Relaxed structures from a DFT study of the midpoint of the slip by 1/3[1-100] on (0001) in a random hcp Ru0.833Ta0.167 alloy

They can include metastable forms and reference structures, such as a clean host or a free molecule. Learned potentials proposed many of the starting structures, and made any amorphous part.

The alloy (Ru60Ta12), relaxed in r2SCAN with the slip held at 50% of its length:
72
Lattice="8.2282 -4.7506 0 0 9.5011 0 -0.6857 -0.3959 13.1935" pbc="T T T"
Ta 0.707 0.448 1.192
Ta 7.498 2.664 1.214
Ru 1.916 2.758 1.237
Ru 4.767 2.777 1.211
Ru 3.408 5.217 1.189
Ru 6.216 5.172 1.187
Ru 4.806 -2.026 1.311
Ru 3.421 0.409 1.348
Ru 6.183 0.364 1.292
Ru 0.699 5.076 1.311
Ru 2.092 7.466 1.298
Ru 7.473 -1.907 1.373
Ta 3.337 3.498 3.222
Ru 7.582 -3.54 3.444
Ru 3.397 -1.214 3.405
Ru 4.803 1.184 3.401
Ru 6.191 3.549 3.418
Ru 0.618 3.566 3.449
Ru 2.046 5.932 3.399
Ta 4.902 5.954 3.36
Ru 0.701 8.312 3.442
Ru 6.166 -1.175 3.475
Ru 2.074 1.142 3.518
Ru 7.553 1.201 3.462
Ru 4.801 -1.956 5.629
Ru 7.548 -1.997 5.626
Ru 0.65 0.399 5.562
Ru 3.431 0.365 5.557
Ru 6.178 0.397 5.607
Ru 7.568 2.746 5.563
Ru 2.052 2.79 5.579
Ta 4.848 2.751 5.611
Ru 0.641 5.117 5.581
Ru 6.193 5.16 5.65
Ru 2.053 7.547 5.637
Ta 3.354 5.217 5.729
Ru 3.456 -1.23 7.736
Ta 2.06 1.186 7.698
Ru 7.577 -3.554 7.805
Ru 6.205 -1.232 7.811
Ru 7.589 1.189 7.803
Ru 0.675 3.559 7.794
Ru 6.208 3.576 7.806
Ru 2.063 5.923 7.782
Ru 4.828 5.947 7.826
Ru 0.663 8.315 7.75
Ru 3.445 3.559 7.859
Ta 4.929 1.13 7.97
Ta 2.03 7.466 9.852
Ru 4.795 -1.962 9.97
Ru 7.541 -1.958 9.981
Ru 6.226 0.348 10.026
Ru 3.405 0.378 10.021
Ru 7.496 2.74 9.962
Ru 2.063 2.777 10.037
Ru 4.785 2.822 9.983
Ru 0.671 5.115 9.955
Ru 6.153 5.145 9.965
Ru 3.455 5.164 9.967
Ta 0.627 0.45 10.193
Ta 4.872 1.29 12.145
Ru 0.688 3.575 12.087
Ru 3.371 3.646 12.118
Ru 6.188 3.611 12.085
Ru -0.591 5.918 12.1
Ru 4.804 5.881 12.065
Ru 2.082 5.976 12.075
Ru 7.446 -3.45 12.177
Ru 6.168 -1.211 12.163
Ru 2.082 1.275 12.227
Ru 0.645 8.266 12.169
Ta 3.418 -1.22 12.31

The alloy (Ru60Ta12), relaxed in r2SCAN with the slip held at 50% of its length:
72
Lattice="8.2282 -4.7506 0 0 9.5011 0 0 -0.7918 13.2042" pbc="T T T"
Ru 6.866 -3.958 0.979
Ru 2.707 3.227 0.984
Ru 5.44 3.304 1.026
Ru 4.084 5.54 0.995
Ru 8.192 -1.563 1.129
Ru 6.822 0.75 1.129
Ta 1.464 0.83 1.096
Ru 1.368 5.474 1.093
Ru 5.485 -1.678 1.188
Ta 8.122 3.053 1.229
Ru 4.154 0.899 1.264
Ru 2.707 7.79 1.278
Ta 3.995 3 3.192
Ta 5.588 5.595 3.235
Ru 1.32 3.211 3.417
Ru 0.007 5.597 3.434
Ru 2.781 5.551 3.414
Ru 6.905 -1.559 3.489
Ru 4.1 -1.547 3.462
Ru 5.533 0.714 3.508
Ru 0.019 0.801 3.453
Ru 6.779 3.139 3.532
Ru 1.353 7.943 3.516
Ru 2.763 0.713 3.576
Ru 1.349 4.73 5.548
Ru 5.494 -2.364 5.624
Ru 1.312 -0.007 5.609
Ru 4.109 -0.023 5.597
Ru 6.893 -0.004 5.639
Ta 5.506 2.336 5.625
Ru 0.011 2.355 5.573
Ru 2.739 2.407 5.568
Ta 4.067 4.841 5.638
Ru 6.862 4.781 5.624
Ru 0.013 7.086 5.608
Ru 2.734 7.148 5.619
Ru 4.148 -1.636 7.719
Ru 6.888 -1.639 7.747
Ta 2.743 0.804 7.696
Ru 1.35 3.181 7.742
Ru 1.361 7.904 7.74
Ru 0.008 0.795 7.794
Ru 4.123 3.18 7.84
Ru 6.905 3.19 7.789
Ru 0.065 5.545 7.751
Ru 2.753 5.514 7.764
Ru 5.502 5.547 7.807
Ta 5.624 0.733 7.983
Ru 8.209 -2.348 9.947
Ta 2.751 7.052 9.869
Ru 5.492 -2.348 9.967
Ru 6.933 -0.058 10.013
Ru 4.096 -0.036 9.996
Ru 8.181 2.334 9.974
Ru 2.728 2.404 9.982
Ru 5.474 2.44 9.97
Ru 1.349 4.719 9.984
Ru 4.131 4.772 9.97
Ru 6.828 4.768 9.983
Ta 1.303 0.036 10.13
Ru 2.791 0.86 12.149
Ru 1.332 3.159 12.103
Ru 4.089 3.208 12.092
Ru 6.9 3.216 12.083
Ru 0.056 5.529 12.13
Ru 5.472 5.556 12.107
Ru 8.206 -3.882 12.173
Ru 6.845 -1.604 12.174
Ta 5.588 0.892 12.167
Ru 2.731 5.555 12.163
Ru 1.349 7.866 12.174
Ta 4.043 -1.548 12.401

The alloy (Ru60Ta12), relaxed in r2SCAN with the slip held at 50% of its length:
72
Lattice="8.2282 -4.7506 0 0 9.5011 0 0.6857 -0.3959 13.1845" pbc="T T T"
Ru 5.469 -1.59 1.107
Ta 1.402 0.815 1.109
Ru 6.872 0.767 1.128
Ru 2.703 3.18 1.11
Ru 5.421 3.17 1.086
Ru 6.828 5.541 1.091
Ru 4.122 5.573 1.06
Ru 8.2 -1.566 1.187
Ru 4.123 0.822 1.167
Ta 8.128 3.096 1.217
Ru 1.408 5.516 1.173
Ru 2.736 7.845 1.201
Ru 4.063 -0.801 3.194
Ru 5.503 1.553 3.192
Ru 8.3 -3.184 3.336
Ta 5.554 -3.005 3.287
Ru 6.866 -0.745 3.306
Ru 2.783 1.497 3.346
Ru 8.253 1.537 3.333
Ru 1.31 3.896 3.294
Ta 4.039 3.909 3.255
Ru 2.811 6.27 3.346
Ru 1.371 8.664 3.315
Ru 6.746 4.067 3.402
Ru 4.766 0.319 5.48
Ta 6.244 2.68 5.5
Ru 3.469 -1.937 5.623
Ru 1.936 0.418 5.558
Ru 3.405 2.78 5.578
Ru 1.975 5.122 5.596
Ru 0.717 7.514 5.611
Ru 7.508 -4.302 5.66
Ru 6.25 -1.904 5.7
Ru 7.55 0.372 5.688
Ru 0.708 2.781 5.683
Ta 4.788 5.192 5.694
Ta 3.437 1.179 7.615
Ru 2.058 -1.18 7.734
Ru 4.834 -1.218 7.712
Ru 7.573 -1.243 7.799
Ru 0.704 1.182 7.803
Ru 2.059 3.572 7.754
Ru 4.811 3.556 7.813
Ru 7.582 3.579 7.761
Ru 3.426 5.91 7.778
Ru 6.177 5.926 7.821
Ru 0.743 5.952 7.781
Ta 6.292 1.152 7.908
Ta 3.409 7.434 9.818
Ru 0.689 2.8 9.944
Ru 6.178 -1.962 9.95
Ru 7.606 0.348 9.96
Ru 4.782 0.379 9.961
Ru 3.424 2.806 9.979
Ru 6.157 2.844 9.96
Ru 2.042 5.098 9.964
Ru 4.818 5.149 9.959
Ru 7.516 5.157 9.959
Ru 0.626 7.49 9.955
Ta 1.998 0.441 10.116
Ru 7.57 -1.192 12.147
Ru 3.452 1.273 12.13
Ta 6.278 1.288 12.102
Ru 2.03 3.558 12.148
Ru 7.567 3.632 12.081
Ru 0.756 5.926 12.14
Ru 6.177 5.931 12.128
Ru 2.019 8.266 12.138
Ta 4.734 -1.163 12.239
Ru 0.639 1.263 12.182
Ru 4.766 3.596 12.151
Ru 3.415 5.93 12.16

The alloy (Ru60Ta12), relaxed in r2SCAN with the slip held at 50% of its length:
72
Lattice="8.2282 -4.7506 0 0 9.5011 0 -0.6857 0.3959 13.1981" pbc="T T T"
Ta 1.408 0.82 1.049
Ru 4.097 5.59 1.049
Ru 5.468 -1.592 1.116
Ta 8.143 3.081 1.111
Ru 2.698 3.194 1.078
Ru 5.426 3.157 1.107
Ru 6.82 5.551 1.122
Ru 6.854 0.743 1.166
Ru 4.139 0.793 1.2
Ru -0.025 3.207 1.169
Ru 1.402 5.514 1.168
Ru 2.754 7.861 1.187
Ta 4.042 3.923 3.183
Ta 5.569 -3.107 3.335
Ru 4.095 -0.795 3.282
Ru 0.017 1.603 3.305
Ru 2.764 1.553 3.32
Ru 5.481 1.566 3.29
Ru 6.863 3.927 3.336
Ru 1.319 3.951 3.308
Ru 0.004 6.316 3.317
Ru 2.755 6.31 3.294
Ru 1.374 8.703 3.265
Ru 6.861 -0.792 3.364
Ru 1.343 0.758 5.32
Ru 2.723 -1.546 5.422
Ru 4.038 0.799 5.412
Ru 2.834 3.204 5.393
Ru 1.291 5.467 5.43
Ru 0.088 7.87 5.383
Ru 5.434 -1.496 5.503
Ru 6.808 0.764 5.521
Ru 0.003 3.126 5.476
Ta 5.684 3.14 5.533
Ru 6.845 -3.916 5.561
Ta 3.999 5.617 5.742
Ru 3.544 -0.47 7.65
Ta 1.966 2.002 7.6
Ru 2.139 6.648 7.68
Ru 0.569 9.106 7.673
Ru 6.257 -0.471 7.805
Ru 7.612 2.031 7.763
Ru 0.686 4.396 7.831
Ru 7.569 -2.781 7.891
Ru 4.884 -2.735 7.899
Ta 4.851 1.904 7.9
Ru 3.433 4.291 7.9
Ru 6.187 4.448 7.892
Ta 2.044 8.253 9.673
Ru 3.411 1.159 9.923
Ru 7.481 3.525 9.944
Ru 4.807 -1.161 9.954
Ru 7.549 -1.153 9.976
Ru 6.227 1.142 9.969
Ru 2.031 3.58 9.974
Ru 4.781 3.598 9.986
Ru 0.69 5.93 9.952
Ru 6.147 5.943 10.011
Ru 3.445 5.954 9.985
Ta 0.634 1.215 10.111
Ru 4.807 -2.774 12.14
Ru 6.187 -0.394 12.137
Ru 2.104 2.057 12.134
Ta 4.907 2.062 12.124
Ru 0.665 4.362 12.121
Ru 3.393 4.392 12.144
Ru 6.188 4.42 12.102
Ru -0.628 6.699 12.113
Ru 2.046 6.752 12.109
Ru 0.649 9.055 12.106
Ru 7.495 -2.69 12.166
Ta 3.362 -0.385 12.204

The alloy (Ru60Ta12), relaxed in r2SCAN with the slip held at 50% of its length:
72
Lattice="8.2282 -4.7506 0 0 9.5011 0 0 0.7918 13.1956" pbc="T T T"
Ta 1.421 0.827 1.039
Ru 2.695 3.179 1.041
Ru 4.107 5.586 1.037
Ru 5.452 -1.587 1.106
Ru 8.197 -1.563 1.128
Ru 6.863 0.763 1.127
Ru 5.426 3.146 1.085
Ta 8.156 3.105 1.13
Ru 1.402 5.517 1.12
Ru 6.833 5.533 1.063
Ru 4.128 0.792 1.188
Ru 2.734 7.871 1.184
Ta 4.023 3.93 3.147
Ru 4.064 -0.808 3.26
Ru 0.035 1.595 3.312
Ru 5.49 1.56 3.252
Ru 1.297 3.942 3.289
Ru 6.832 3.903 3.344
Ru 0.029 6.335 3.33
Ru 2.762 6.328 3.325
Ta 5.594 6.409 3.256
Ru 6.883 -0.776 3.353
Ru 2.761 1.55 3.363
Ru 1.372 8.691 3.361
Ru 1.335 0.796 5.415
Ru 4.114 0.781 5.437
Ru 2.756 3.208 5.427
Ru 5.479 -1.551 5.472
Ru 6.88 0.803 5.496
Ru 0.023 3.141 5.482
Ta 5.502 3.099 5.529
Ru 1.361 5.512 5.483
Ru 6.851 5.545 5.498
Ru 0.009 7.887 5.456
Ru 2.732 7.94 5.519
Ta 4.048 5.627 5.679
Ta 2.75 1.588 7.515
Ru 8.203 -3.182 7.599
Ru 6.907 -0.854 7.59
Ru 4.168 -0.768 7.597
Ru 1.358 3.962 7.622
Ru 6.878 3.977 7.615
Ru 0.075 6.35 7.613
Ru 1.31 8.747 7.598
Ru 2.703 6.33 7.721
Ru 5.557 6.373 7.661
Ru 4.1 3.889 7.776
Ta 5.689 1.456 7.903
Ta 2.716 -0.915 9.738
Ru 3.99 1.499 9.846
Ru 5.523 3.963 9.935
Ru 6.791 -3.157 9.984
Ru 5.573 -0.785 9.98
Ru 8.186 -0.736 9.962
Ta 1.283 1.705 10.037
Ru 8.168 3.91 9.982
Ru 2.742 4.033 9.989
Ru 1.343 6.289 10.035
Ru 4.178 6.35 9.989
Ru 6.982 1.577 10.068
Ru 5.499 -2.382 12.13
Ru 8.193 -2.305 12.137
Ru 1.364 -0.027 12.088
Ru 6.857 -0.003 12.143
Ru 2.784 2.449 12.087
Ta 5.553 2.468 12.099
Ru 1.339 4.745 12.146
Ru 4.097 4.788 12.116
Ru 6.872 4.805 12.051
Ru 2.738 7.135 12.148
Ta 4.05 -0.012 12.175
Ru 0.057 7.145 12.157

The alloy (Ru60Ta12), relaxed in r2SCAN with the slip held at 50% of its length:
72
Lattice="8.2282 -4.7506 0 0 9.5011 0 0.6857 0.3959 13.1822" pbc="T T T"
Ru 5.448 -1.586 1.112
Ta 1.42 0.81 1.052
Ru 4.126 0.802 1.148
Ru 6.851 0.763 1.11
Ta 8.138 3.083 1.051
Ru 2.71 3.162 1.058
Ru 5.415 3.152 1.102
Ru 1.377 5.54 1.126
Ru 6.846 5.524 1.072
Ru 4.12 5.594 1.067
Ru 8.218 -1.566 1.161
Ru 2.745 7.89 1.17
Ta 4.014 3.919 3.141
Ru 4.072 -0.805 3.245
Ru 5.481 1.552 3.243
Ta 5.603 6.391 3.241
Ru 8.269 -3.149 3.296
Ru 6.873 -0.775 3.3
Ru 8.246 1.588 3.312
Ru 6.861 3.91 3.33
Ru 1.302 3.959 3.27
Ru 2.738 6.339 3.288
Ru 1.377 8.689 3.325
Ru 2.764 1.54 3.36
Ru 1.342 0.798 5.413
Ru 4.116 0.767 5.425
Ru 2.73 3.175 5.449
Ru 5.476 -1.557 5.489
Ru 8.239 -1.601 5.488
Ru 6.864 0.801 5.486
Ta 5.536 3.134 5.484
Ru 8.254 3.139 5.451
Ru 1.327 5.51 5.476
Ru 6.883 5.555 5.535
Ru 2.748 7.953 5.518
Ta 4.03 5.612 5.602
Ru 8.262 -3.149 7.641
Ru 4.132 -0.833 7.607
Ru 6.883 -0.818 7.629
Ta 2.749 1.574 7.573
Ru 1.356 3.946 7.62
Ru 1.374 8.713 7.608
Ru 8.274 1.596 7.65
Ru 4.137 3.935 7.721
Ru 6.906 3.956 7.668
Ru 2.745 6.336 7.665
Ru 5.489 6.334 7.661
Ta 5.618 1.529 7.866
Ru 8.219 -1.538 9.744
Ru 5.535 -1.6 9.759
Ru 2.721 3.209 9.808
Ru 5.47 3.245 9.842
Ru 8.283 3.171 9.788
Ru 1.361 5.462 9.771
Ru 4.144 5.528 9.784
Ru 6.826 5.588 9.788
Ta 2.753 7.83 9.846
Ru 6.925 0.719 9.883
Ru 4.011 0.766 9.881
Ta 1.229 0.856 10.009
Ru 7.5 4.418 12.032
Ru 2.074 -0.421 12.117
Ta 4.802 -0.413 12.103
Ru 3.395 2.079 12.067
Ta 6.292 2.121 12.084
Ru 0.73 6.673 12.075
Ru 6.188 -2.816 12.158
Ru 7.578 -0.446 12.185
Ru 0.652 2.1 12.203
Ru 2.022 4.349 12.173
Ru 4.716 4.428 12.18
Ru 3.452 6.735 12.175

The alloy (Ru60Ta12), relaxed in r2SCAN with the slip held at 50% of its length:
72
Lattice="8.2287 -4.7508 0 0 9.5017 0 -0.6857 -0.3959 13.1808" pbc="T T T"
Ta 1.747 7.503 1.034
Ru 4.911 -1.982 1.177
Ru 3.339 0.412 1.275
Ru 6.178 0.407 1.276
Ru 0.692 0.508 1.344
Ru 4.746 2.749 1.265
Ru 7.422 2.76 1.29
Ru 0.652 5.104 1.314
Ta 3.495 5.125 1.261
Ru 6.26 5.135 1.272
Ru 7.566 -2.03 1.36
Ru 2.052 2.773 1.363
Ta 3.447 -1.274 3.205
Ru 6.198 -1.171 3.413
Ta 4.873 1.231 3.427
Ru 7.594 1.231 3.437
Ru 0.698 3.573 3.433
Ru 6.156 3.605 3.406
Ru 2.085 5.938 3.402
Ru 4.837 5.939 3.45
Ru 0.627 8.378 3.412
Ru 7.547 -3.545 3.474
Ru 2.057 1.169 3.492
Ru 3.403 3.565 3.481
Ru 3.411 5.167 5.55
Ru 7.548 -1.974 5.564
Ru 3.425 0.335 5.636
Ru 0.661 0.431 5.622
Ru 6.211 0.409 5.636
Ru 2.043 2.782 5.591
Ru 4.811 2.758 5.613
Ru 7.475 2.753 5.577
Ru 0.659 5.117 5.623
Ru 6.176 5.101 5.618
Ta 1.902 7.546 5.555
Ta 4.876 -1.98 5.703
Ru 2.075 1.155 7.744
Ta 3.546 3.491 7.686
Ru 7.514 -3.546 7.752
Ru 4.809 1.127 7.753
Ru 7.523 1.204 7.818
Ru 0.68 3.521 7.758
Ru 6.248 3.577 7.829
Ru 4.836 5.929 7.838
Ru 0.7 8.301 7.769
Ru 3.437 -1.166 7.888
Ru 6.219 -1.202 7.869
Ta 2.011 5.914 7.908
Ru 4.805 -1.975 9.944
Ru 7.542 2.752 9.95
Ru 7.541 -2.002 9.962
Ta 0.666 0.365 9.983
Ru 3.47 0.428 9.969
Ru 6.157 0.386 9.977
Ru 4.843 2.744 9.966
Ru 0.627 5.131 10.025
Ru 6.158 5.142 9.983
Ru 3.446 5.166 10.022
Ru 2.092 7.499 9.988
Ta 2.061 2.858 10.066
Ru 0.666 -1.102 12.089
Ru 4.79 1.242 12.11
Ru 7.524 1.242 12.122
Ru 3.561 3.546 12.083
Ru 6.184 3.572 12.091
Ru 2.07 5.888 12.078
Ru 4.813 5.879 12.109
Ru 7.492 -3.614 12.162
Ta 6.31 -1.153 12.204
Ta 3.361 -1.14 12.162
Ru 2.011 1.267 12.181
Ru 0.67 3.55 12.223

The alloy (Ru60Ta12), relaxed in r2SCAN with the slip held at 50% of its length:
72
Lattice="8.2287 -4.7508 0 0 9.5017 0 0 -0.7918 13.185" pbc="T T T"
Ru 6.877 -3.968 1.087
Ru 5.553 -1.567 1.126
Ru 1.351 0.815 1.127
Ru 4.059 0.757 1.125
Ru 6.911 0.757 1.069
Ru 5.517 3.147 1.139
Ru 2.695 3.153 1.118
Ru 8.096 3.152 1.077
Ru 1.298 5.548 1.094
Ta 4.164 5.475 1.145
Ta 2.533 -1.504 1.192
Ru 0.005 3.197 1.162
Ta 4.216 -1.679 3.269
Ta 5.539 0.905 3.356
Ru 1.368 3.103 3.438
Ru 4.04 3.197 3.437
Ru 2.732 5.623 3.39
Ru 8.22 -3.902 3.486
Ru 6.941 -1.561 3.462
Ru 2.731 0.751 3.493
Ru 6.887 3.167 3.454
Ru 0.063 5.542 3.486
Ru 5.549 5.522 3.493
Ru 1.235 7.972 3.457
Ru 4.081 4.763 5.538
Ta 2.608 7.177 5.536
Ru 4.109 -0.026 5.62
Ru 6.86 0.013 5.618
Ru 1.347 0.051 5.621
Ru 8.175 2.333 5.584
Ru 0.006 2.379 5.586
Ru 2.754 2.362 5.558
Ru 5.474 2.365 5.6
Ru 1.355 4.732 5.578
Ru 6.866 4.702 5.629
Ta 5.564 -2.405 5.715
Ru 8.206 -3.944 7.735
Ru 5.495 0.743 7.731
Ru 2.758 0.759 7.734
Ru 1.366 3.135 7.717
Ta 4.231 3.094 7.674
Ru 1.386 7.9 7.741
Ru 6.906 -1.58 7.844
Ru 8.217 0.805 7.775
Ru 6.921 3.167 7.811
Ru 5.515 5.516 7.814
Ru 4.119 -1.557 7.874
Ta 2.707 5.516 7.894
Ru 5.502 -2.381 9.891
Ru 0.017 2.372 9.926
Ta 1.324 -0.071 9.979
Ru 4.157 0.039 9.957
Ru 6.851 0.024 9.977
Ru 8.22 2.347 9.955
Ta 2.743 2.434 10.036
Ru 5.528 2.365 9.994
Ru 6.838 4.745 9.983
Ru 1.316 4.761 9.995
Ru 2.775 7.101 9.982
Ru 4.137 4.759 10.06
Ta 6.947 -1.568 12.122
Ta 4.079 -1.547 12.094
Ru 5.491 0.827 12.143
Ru 4.132 3.156 12.146
Ru 2.753 5.511 12.105
Ru 5.512 5.529 12.142
Ru 8.216 -3.965 12.175
Ru 2.706 0.816 12.205
Ru 1.39 3.195 12.212
Ru 6.836 3.204 12.175
Ru 0.03 5.597 12.163
Ru 1.359 7.926 12.187

The alloy (Ru60Ta12), relaxed in r2SCAN with the slip held at 50% of its length:
72
Lattice="8.2287 -4.7508 0 0 9.5017 0 0.6857 -0.3959 13.1707" pbc="T T T"
Ru 6.872 -3.956 1.116
Ru 6.826 0.746 1.12
Ru 5.49 3.169 1.092
Ru 1.326 5.527 1.139
Ta 4.181 5.514 1.146
Ru 8.219 -1.614 1.216
Ru 5.492 -1.54 1.163
Ru 1.366 0.815 1.162
Ru 4.095 0.818 1.177
Ru 2.719 3.165 1.16
Ru 8.134 3.157 1.169
Ta 2.568 7.912 1.172
Ru 6.852 4.042 3.249
Ru 8.256 -3.204 3.303
Ru 6.891 -0.765 3.304
Ta 4.122 -0.703 3.326
Ru 2.726 1.598 3.323
Ru 8.296 1.602 3.287
Ta 5.6 1.729 3.307
Ru 4.086 3.924 3.307
Ru 1.374 3.971 3.261
Ru 2.731 6.193 3.301
Ru 5.477 6.336 3.303
Ru 1.34 8.667 3.35
Ru 4.697 5.178 5.539
Ta 3.3 7.482 5.531
Ta 6.255 -2.013 5.587
Ru 2.032 0.417 5.639
Ru 4.828 0.396 5.587
Ru 0.669 2.801 5.554
Ru 3.398 2.796 5.588
Ru 6.262 2.798 5.619
Ru 7.548 5.081 5.628
Ru 7.575 0.477 5.655
Ru 1.959 5.065 5.688
Ru 0.673 7.47 5.683
Ta 4.905 3.47 7.626
Ru 3.455 1.143 7.691
Ru 0.662 1.209 7.732
Ru 2.054 3.524 7.735
Ru 2.089 -1.183 7.772
Ru 4.802 -1.164 7.821
Ru 7.575 -1.187 7.794
Ru 6.182 1.132 7.754
Ru 7.613 3.588 7.817
Ru 0.666 5.947 7.802
Ru 6.199 5.92 7.765
Ta 3.394 5.905 7.886
Ru 6.192 -1.981 9.852
Ta 2.01 0.332 9.947
Ru 4.839 0.432 9.935
Ru 7.53 0.393 9.94
Ru 0.693 2.771 9.891
Ru 6.212 2.76 9.937
Ru 7.522 5.146 9.941
Ru 3.459 -1.996 9.972
Ta 3.437 2.84 10.011
Ru 1.994 5.143 9.986
Ru 4.83 5.158 10.03
Ru 0.689 7.499 9.957
Ta 4.775 -1.127 12.044
Ru 6.204 -3.555 12.111
Ta 7.651 -1.188 12.119
Ru 6.178 1.221 12.114
Ru 4.814 3.56 12.121
Ru 7.536 3.602 12.144
Ru 3.421 5.904 12.072
Ru 0.685 1.164 12.181
Ru 3.383 1.217 12.184
Ru 2.06 3.576 12.22
Ru 0.703 5.989 12.166
Ru 2.04 8.317 12.196

The alloy (Ru60Ta12), relaxed in r2SCAN with the slip held at 50% of its length:
72
Lattice="8.2287 -4.7508 0 0 9.5017 0 -0.6857 0.3959 13.1962" pbc="T T T"
Ru 5.522 -1.552 1.122
Ru 1.361 0.841 1.127
Ru 4.07 0.791 1.137
Ru 2.735 3.157 1.137
Ru 5.491 3.161 1.119
Ru 8.125 3.152 1.132
Ru 1.328 5.507 1.109
Ta 4.179 5.519 1.121
Ru 6.879 5.524 1.098
Ta 2.512 7.932 1.088
Ru 6.848 0.785 1.155
Ru 0.009 3.15 1.19
Ru 1.392 3.976 3.246
Ru 5.53 -3.187 3.316
Ta 4.165 -0.827 3.261
Ru 6.882 -0.783 3.297
Ru 1.309 -0.739 3.291
Ru -0.009 1.594 3.284
Ru 2.717 1.579 3.299
Ru 4.088 3.96 3.311
Ru 6.842 3.961 3.287
Ru 0.064 6.36 3.322
Ru 2.764 6.351 3.28
Ta 5.551 1.644 3.393
Ru 1.313 0.869 5.435
Ru 2.689 3.127 5.356
Ru 0.048 3.185 5.37
Ru 1.37 5.478 5.415
Ru 6.887 5.466 5.413
Ru 4.126 5.642 5.356
Ru 4.052 0.749 5.505
Ru 6.924 0.787 5.502
Ru -0.093 7.838 5.463
Ru 5.423 3.226 5.561
Ta 2.587 7.946 5.551
Ta 5.641 -1.615 5.706
Ta 3.647 4.285 7.543
Ru 7.463 -2.721 7.699
Ru 0.766 -0.442 7.659
Ru 2.118 1.934 7.716
Ru 0.654 4.298 7.706
Ru 4.832 1.887 7.779
Ru 6.288 4.42 7.828
Ru 3.498 -0.384 7.876
Ru 6.229 -0.355 7.946
Ru 7.473 2.026 7.851
Ta 1.885 6.665 7.922
Ru 4.743 6.691 7.887
Ru 4.81 -1.201 9.931
Ru 7.558 -1.207 9.941
Ta 0.663 1.151 9.872
Ru 3.463 1.226 9.923
Ta 2.074 3.645 9.908
Ru 7.544 3.563 9.949
Ru 2.099 -1.208 9.963
Ru 6.147 1.204 10.019
Ru 4.846 3.541 9.986
Ru 0.602 5.935 9.999
Ru 3.446 5.926 10.032
Ru 6.155 5.92 9.951
Ru 0.658 -0.368 12.136
Ta 6.286 -0.384 12.13
Ta 3.407 -0.34 12.059
Ru 4.792 2.019 12.143
Ru 3.44 4.342 12.126
Ru 6.166 4.381 12.119
Ru 2.054 6.702 12.072
Ru 4.827 6.712 12.108
Ru 7.537 -2.792 12.169
Ru 2.007 2.013 12.166
Ru 7.565 2.037 12.163
Ru 0.711 4.359 12.18

The alloy (Ru60Ta12), relaxed in r2SCAN with the slip held at 50% of its length:
72
Lattice="8.2287 -4.7508 0 0 9.5017 0 0 0.7918 13.1908" pbc="T T T"
Ta 2.526 7.916 1.03
Ru 5.524 -1.553 1.112
Ru 1.36 0.843 1.119
Ru 4.066 0.798 1.113
Ru 6.842 0.765 1.086
Ru 8.132 3.149 1.119
Ru 2.72 3.156 1.148
Ru 5.489 3.172 1.078
Ru 1.325 5.512 1.126
Ru 6.887 5.545 1.095
Ru 0.005 3.146 1.173
Ta 4.183 5.517 1.156
Ta 4.176 -0.83 3.167
Ru 6.887 -0.796 3.274
Ru 0 1.599 3.333
Ru 2.715 1.578 3.326
Ta 5.565 1.673 3.282
Ru 1.377 3.957 3.29
Ru 4.069 3.961 3.343
Ru 6.86 4.001 3.285
Ru 2.755 6.335 3.317
Ru 5.523 6.303 3.337
Ru 0.064 6.351 3.311
Ru 1.303 8.762 3.302
Ru 6.895 0.779 5.441
Ru 0.001 3.173 5.448
Ru 1.344 0.835 5.476
Ru 4.113 0.762 5.48
Ru 8.179 3.127 5.479
Ru 2.749 3.185 5.456
Ru 5.473 3.174 5.483
Ru 1.377 5.522 5.498
Ru 6.869 5.494 5.523
Ru 4.092 5.553 5.451
Ta 2.58 7.967 5.466
Ta 5.524 -1.625 5.648
Ru 5.503 1.534 7.524
Ru 2.723 1.559 7.548
Ru 8.164 -3.128 7.598
Ru 6.941 -0.784 7.649
Ru 8.219 1.586 7.581
Ru 1.379 3.929 7.601
Ru 6.917 3.938 7.631
Ru 1.335 8.689 7.641
Ta 4.233 3.805 7.663
Ru 5.548 6.28 7.701
Ru 4.122 -0.693 7.752
Ta 2.741 6.343 7.806
Ru 4.169 1.705 9.849
Ru 2.737 -0.895 9.91
Ru 5.536 -0.84 9.866
Ta 1.373 1.48 9.888
Ru 0.016 3.931 9.912
Ru 6.831 1.609 9.951
Ru 8.168 3.972 9.994
Ta 2.727 4.067 10.038
Ru 4.164 6.29 10.03
Ru 1.253 6.352 10.019
Ru 6.84 -3.163 10.055
Ru 5.593 3.986 10.055
Ta 4.082 0.073 11.92
Ru 5.5 -2.369 12.108
Ru 1.367 0.017 12.143
Ta 6.953 0.016 12.056
Ru 5.475 2.399 12.107
Ru 6.863 4.786 12.143
Ru 2.753 7.079 12.079
Ru 0.016 2.36 12.153
Ru 2.702 2.391 12.17
Ru 4.114 4.749 12.16
Ru 1.38 4.759 12.182
Ru 0.017 7.171 12.157
